Relaxed structures: MoCu3Te4

In MoCu3Te4, one Te atom in 16 was replaced by P, Se or I. All runs used one cell of 32 atoms, in which the atoms and the lattice relaxed.

MoCu3Te4 (P-43m), relaxed in SG4 (VASP):
{"group": "P-43m", "cell": {"a": 5.746}, "sites": [["Cu", "3c", 0, 0.5, 0.5], ["Mo", "1b", 0.5, 0.5, 0.5], ["Te", "4e", 0.2353, 0.2353, 0.7647]]}

P substituting for Te in MoCu3Te4 (P-43m), 1 in 16, relaxed in r2SCAN (our DFT code):
{"group": "R3m", "cell": {"a": 16.545, "c": 10.224}, "sites": [["Cu", "9b", 0.0828, 0.1656, 0.1662], ["Cu", "9b", 0.1557, 0.0779, 0.8283], ["Cu", "18c", 0.0012, 0.2519, 0.5002], ["Mo", "3a", 0, 0, 0.9975], ["Mo", "9b", 0.1674, 0.3348, 0.3328], ["P", "3a", 0, 0, 0.7762], ["Te", "9b", 0.0812, 0.1624, 0.4183], ["Te", "9b", 0.1667, 0.3334, 0.0768], ["Te", "9b", 0.1731, 0.0866, 0.083], ["Te", "18c", 0.0059, 0.2504, 0.7516]]}

P substituting for Te in MoCu3Te4 (P-43m), 1 in 16, relaxed in PBEsol (our DFT code):
{"group": "R3m", "cell": {"a": 16.218, "c": 10.016}, "sites": [["Cu", "9b", 0.0829, 0.1659, 0.1663], ["Cu", "9b", 0.157, 0.0785, 0.8277], ["Cu", "18c", 0.0011, 0.2518, 0.5001], ["Mo", "3a", 0, 0, 0.9986], ["Mo", "9b", 0.1674, 0.3349, 0.3329], ["P", "3a", 0, 0, 0.772], ["Te", "9b", 0.0793, 0.1586, 0.4198], ["Te", "9b", 0.1667, 0.3333, 0.071], ["Te", "9b", 0.177, 0.0885, 0.0843], ["Te", "18c", 0.0098, 0.2525, 0.7537]]}

P substituting for Te in MoCu3Te4 (P-43m), 1 in 16, relaxed in SG4 (VASP):
{"group": "R3m", "cell": {"a": 16.169, "c": 9.973}, "sites": [["Cu", "9b", 0.0829, 0.1658, 0.1664], ["Cu", "9b", 0.1572, 0.0786, 0.8271], ["Cu", "18c", 0.001, 0.2519, 0.5002], ["Mo", "3a", 0, 0, 0.9987], ["Mo", "9b", 0.1674, 0.3349, 0.333], ["P", "3a", 0, 0, 0.7709], ["Te", "9b", 0.0001, 0.5, 0.736], ["Te", "9b", 0.0788, 0.1577, 0.4206], ["Te", "9b", 0.178, 0.089, 0.0844], ["Te", "18c", 0.0108, 0.2531, 0.7544]]}

P substituting for Te in MoCu3Te4 (P-43m), 1 in 16, relaxed in HSE06 (our DFT code):
{"group": "R3m", "cell": {"a": 16.689, "c": 10.35}, "sites": [["Cu", "9b", 0.0828, 0.1657, 0.166], ["Cu", "9b", 0.1566, 0.0783, 0.8296], ["Cu", "18c", 0.0015, 0.2523, 0.5003], ["Mo", "3a", 0, 0, 0.9972], ["Mo", "9b", 0.1677, 0.3354, 0.3325], ["P", "3a", 0, 0, 0.7817], ["Te", "9b", 0.0829, 0.1659, 0.4163], ["Te", "9b", 0.1671, 0.3341, 0.0815], ["Te", "9b", 0.1706, 0.0853, 0.0815], ["Te", "18c", 0.0036, 0.2495, 0.7495]]}

Se substituting for Te in MoCu3Te4 (P-43m), 1 in 16, relaxed in r2SCAN (our DFT code):
{"group": "R3m", "cell": {"a": 16.593, "c": 10.214}, "sites": [["Cu", "9b", 0.0833, 0.1666, 0.1664], ["Cu", "9b", 0.1622, 0.0811, 0.8305], ["Cu", "18c", 0.0008, 0.2512, 0.5001], ["Mo", "3a", 0, 0, 0.9991], ["Mo", "9b", 0.1671, 0.3343, 0.333], ["Se", "3a", 0, 0, 0.7625], ["Te", "9b", 0.0811, 0.1621, 0.4183], ["Te", "9b", 0.1668, 0.3336, 0.0763], ["Te", "9b", 0.172, 0.086, 0.084], ["Te", "18c", 0.0058, 0.2515, 0.7521]]}

Se substituting for Te in MoCu3Te4 (P-43m), 1 in 16, relaxed in PBEsol (our DFT code):
{"group": "R3m", "cell": {"a": 16.244, "c": 9.998}, "sites": [["Cu", "9b", 0.0833, 0.1667, 0.1664], ["Cu", "9b", 0.1625, 0.0812, 0.8302], ["Cu", "18c", 0.0008, 0.2512, 0.5001], ["Mo", "3a", 0, 0, 0.9995], ["Mo", "9b", 0.1671, 0.3343, 0.3331], ["Se", "3a", 0, 0, 0.7577], ["Te", "9b", 0.079, 0.1581, 0.4202], ["Te", "9b", 0.1669, 0.3338, 0.0701], ["Te", "9b", 0.1761, 0.0881, 0.0857], ["Te", "18c", 0.01, 0.2537, 0.7541]]}

Se substituting for Te in MoCu3Te4 (P-43m), 1 in 16, relaxed in SG4 (VASP):
{"group": "R3m", "cell": {"a": 16.188, "c": 9.956}, "sites": [["Cu", "9b", 0.0833, 0.1667, 0.1663], ["Cu", "9b", 0.1626, 0.0813, 0.83], ["Cu", "18c", 0.0008, 0.2512, 0.5002], ["Mo", "3a", 0, 0, 0.9996], ["Mo", "9b", 0.1671, 0.3343, 0.3332], ["Se", "3a", 0, 0, 0.7562], ["Te", "9b", 0.0785, 0.1571, 0.4208], ["Te", "9b", 0.1669, 0.3338, 0.0684], ["Te", "9b", 0.1772, 0.0886, 0.0861], ["Te", "18c", 0.0111, 0.2543, 0.7548]]}

Se substituting for Te in MoCu3Te4 (P-43m), 1 in 16, relaxed in HSE06 (our DFT code):
{"group": "R3m", "cell": {"a": 16.767, "c": 10.341}, "sites": [["Cu", "9b", 0.0833, 0.1666, 0.1657], ["Cu", "9b", 0.1621, 0.0811, 0.831], ["Cu", "18c", 0.001, 0.2514, 0.5004], ["Mo", "3a", 0, 0, 0.9994], ["Mo", "9b", 0.1674, 0.3348, 0.3328], ["Se", "3a", 0, 0, 0.7681], ["Te", "9b", 0.0829, 0.1658, 0.4157], ["Te", "9b", 0.167, 0.334, 0.0813], ["Te", "9b", 0.169, 0.0845, 0.0825], ["Te", "18c", 0.0028, 0.25, 0.7505]]}

I substituting for Te in MoCu3Te4 (P-43m), 1 in 16, relaxed in r2SCAN (our DFT code):
{"group": "R3m", "cell": {"a": 16.665, "c": 10.248}, "sites": [["Cu", "9b", 0.0839, 0.1679, 0.1675], ["Cu", "9b", 0.1711, 0.0855, 0.8365], ["Cu", "18c", 0.0007, 0.2511, 0.501], ["I", "3a", 0, 0, 0.7243], ["Mo", "3a", 0, 0, 0.9898], ["Mo", "9b", 0.1679, 0.3358, 0.3346], ["Te", "9b", 0.0821, 0.1642, 0.417], ["Te", "9b", 0.1671, 0.3343, 0.0786], ["Te", "9b", 0.1695, 0.0848, 0.0874], ["Te", "18c", 0.0061, 0.2531, 0.7525]]}

I substituting for Te in MoCu3Te4 (P-43m), 1 in 16, relaxed in PBEsol (our DFT code):
{"group": "R3m", "cell": {"a": 16.285, "c": 10.022}, "sites": [["Cu", "9b", 0.0835, 0.1671, 0.1669], ["Cu", "9b", 0.1695, 0.0847, 0.8364], ["Cu", "18c", 0.0005, 0.2507, 0.5003], ["I", "3a", 0, 0, 0.7266], ["Mo", "3a", 0, 0, 0.9985], ["Mo", "9b", 0.1673, 0.3347, 0.333], ["Te", "9b", 0.0795, 0.159, 0.4197], ["Te", "9b", 0.1669, 0.3338, 0.0706], ["Te", "9b", 0.1755, 0.0878, 0.0895], ["Te", "18c", 0.0098, 0.2549, 0.7542]]}

I substituting for Te in MoCu3Te4 (P-43m), 1 in 16, relaxed in SG4 (VASP):
{"group": "R3m", "cell": {"a": 16.219, "c": 9.99}, "sites": [["Cu", "9b", 0.0836, 0.1672, 0.1666], ["Cu", "9b", 0.169, 0.0845, 0.8365], ["Cu", "18c", 0.0006, 0.2509, 0.5004], ["I", "3a", 0, 0, 0.7258], ["Mo", "3a", 0, 0, 0.999], ["Mo", "9b", 0.1674, 0.3348, 0.3329], ["Te", "9b", 0.079, 0.158, 0.4198], ["Te", "9b", 0.167, 0.334, 0.069], ["Te", "9b", 0.1768, 0.0884, 0.0901], ["Te", "18c", 0.0109, 0.2553, 0.7546]]}

I substituting for Te in MoCu3Te4 (P-43m), 1 in 16, relaxed in HSE06 (our DFT code):
{"group": "R3m", "cell": {"a": 16.821, "c": 10.376}, "sites": [["Cu", "9b", 0.0841, 0.1682, 0.1686], ["Cu", "9b", 0.1698, 0.0849, 0.8362], ["Cu", "18c", 0.0013, 0.2518, 0.5017], ["I", "3a", 0, 0, 0.7186], ["Mo", "3a", 0, 0, 0.9833], ["Mo", "9b", 0.1684, 0.3368, 0.3358], ["Te", "9b", 0.0841, 0.1682, 0.4149], ["Te", "9b", 0.1665, 0.0832, 0.0861], ["Te", "9b", 0.1673, 0.3346, 0.0854], ["Te", "18c", 0.0034, 0.2513, 0.7512]]}
